Relaxed point defects in Fe4Pt5 (I4/mmm)

Each is one defect in a periodic cell, named by the atoms that it adds and removes. Nearby atoms may have rearranged, and its site needn't be the most stable one. Unless it was free, the lattice is the bulk crystal's, which may come from another functional.

One Fe vacancy (Fe31Pt40, net moment 113.8 μB), relaxed in r2SCAN:
71
Lattice="-8.0231 0 7.9466 0 8.0231 7.9466 -16.0461 16.0461 15.8932" pbc="T T T"
Pt -1.357 1.365 1.984
Pt -2.606 2.653 3.97
Pt -4.012 4.019 5.958
Pt -5.437 2.688 7.947
Pt -5.381 5.393 7.947
Fe -5.404 8.023 7.947
Fe -2.559 8.023 7.947
Pt -9.397 6.655 9.923
Pt -6.657 6.658 9.942
Fe -4.002 6.746 9.867
Fe -4.002 9.3 9.867
Pt -9.397 9.391 9.923
Pt -6.657 9.388 9.942
Fe -9.339 4.015 9.95
Fe -6.749 4.017 10.05
Pt -10.629 5.37 11.923
Fe -7.97 5.404 11.943
Fe -10.746 8.023 11.896
Pt -8.038 8.023 11.919
Fe -7.97 10.642 11.943
Pt -5.325 10.643 11.92
Pt -10.629 10.676 11.923
Fe -5.341 8.023 11.955
Fe -6.749 12.04 13.79
Pt -9.38 6.658 13.909
Pt -9.38 9.388 13.909
Pt -6.647 9.386 13.913
Pt -12.035 12.027 13.905
Fe -9.339 12.038 13.89
Fe -12.025 6.746 13.973
Fe -12.025 9.3 13.973
Pt -13.405 10.653 15.893
Pt -10.662 10.679 15.893
Fe -8.032 10.7 15.893
Fe -8.042 13.338 15.893
Pt -13.46 13.359 15.893
Pt -10.721 13.423 15.893
Pt -15.976 16.046 15.893
Fe -10.667 16.046 15.893
Pt -8.024 16.046 15.893
Fe -12.075 14.718 17.794
Fe -12.075 17.374 17.794
Fe -17.362 12.031 17.897
Pt -12.035 12.027 17.881
Pt -17.403 14.681 17.877
Pt -14.67 14.683 17.874
Pt -14.67 17.409 17.874
Fe -14.772 12.029 17.996
Fe -15.993 13.427 19.843
Fe -13.364 16.046 19.832
Fe -15.993 18.665 19.843
Pt -18.652 13.394 19.863
Pt -13.348 13.426 19.866
Fe -18.769 16.046 19.89
Pt -16.061 16.046 19.867
Pt -13.348 18.666 19.866
Fe -14.772 20.052 21.737
Pt -14.68 14.681 21.845
Pt -14.68 17.411 21.845
Fe -17.362 20.054 21.836
Fe -20.098 14.718 21.939
Pt -17.42 14.678 21.864
Fe -20.098 17.374 21.939
Pt -17.42 17.415 21.864
Pt -18.744 18.67 23.84
Fe -16.065 18.755 23.84
Pt -18.685 21.413 23.84
Fe -16.056 21.393 23.84
Pt -20.058 20.065 25.828
Pt -21.371 21.449 27.813
Pt -22.693 22.706 29.806

One Pt vacancy (Fe32Pt39, net moment 115.9 μB), relaxed in r2SCAN:
71
Lattice="-8.0231 0 7.9466 0 8.0231 7.9466 -16.0461 16.0461 15.8932" pbc="T T T"
Pt -1.323 1.391 1.988
Pt -2.639 2.64 3.978
Pt -3.988 4.035 5.962
Pt -7.975 0.048 7.947
Fe -7.986 2.759 7.947
Fe -8.009 5.235 7.947
Pt -5.385 5.258 7.947
Pt -2.654 5.37 7.947
Fe -5.429 7.968 7.947
Fe -2.595 8.009 7.947
Fe -4.019 6.77 9.841
Fe -9.408 4.013 9.932
Fe -6.599 3.984 9.893
Pt -9.398 6.648 9.932
Pt -6.663 6.628 9.924
Fe -4.008 9.309 9.919
Pt -9.418 9.383 9.924
Pt -6.668 9.378 9.956
Fe -8.025 5.323 11.907
Pt -10.666 5.38 11.925
Fe -10.723 8.021 11.907
Pt -8.021 8.025 11.921
Pt -10.662 10.664 11.916
Pt -5.378 10.668 11.945
Fe -5.3 8.036 11.966
Fe -8.01 10.746 11.966
Pt -9.38 6.666 13.904
Fe -12.031 9.309 13.921
Pt -9.346 9.414 13.905
Pt -12.058 12.011 13.902
Fe -9.408 12.036 13.908
Fe -6.599 12.007 13.947
Fe -12.042 6.77 13.999
Pt -6.59 9.457 14.024
Pt -13.431 10.638 15.893
Pt -10.7 10.63 15.893
Pt -13.439 13.369 15.893
Pt -10.686 13.383 15.893
Pt -8.063 16.006 15.893
Fe -17.3 12.027 17.788
Pt -14.613 17.48 17.762
Fe -12.063 17.47 17.839
Fe -14.76 12.038 17.866
Pt -12.058 12.011 17.884
Pt -17.403 14.689 17.882
Pt -14.655 14.723 17.881
Fe -12.033 14.661 17.878
Fe -13.323 16.059 19.82
Pt -13.401 18.691 19.841
Fe -16.033 18.769 19.82
Fe -16.048 13.346 19.88
Pt -18.689 13.403 19.861
Pt -13.406 13.407 19.871
Fe -18.746 16.044 19.88
Pt -16.044 16.048 19.865
Pt -14.692 17.401 21.83
Fe -20.056 14.661 21.854
Pt -17.421 14.671 21.854
Pt -14.686 14.651 21.863
Pt -17.441 17.406 21.863
Fe -20.086 17.47 21.894
Fe -17.3 20.05 21.945
Fe -14.76 20.061 21.867
Fe -21.31 16.083 23.84
Fe -18.834 16.06 23.84
Fe -16.101 18.64 23.84
Pt -18.811 18.684 23.84
Fe -16.06 21.474 23.84
Pt -20.034 20.081 25.825
Pt -21.429 21.43 27.809
Pt -22.678 22.746 29.798
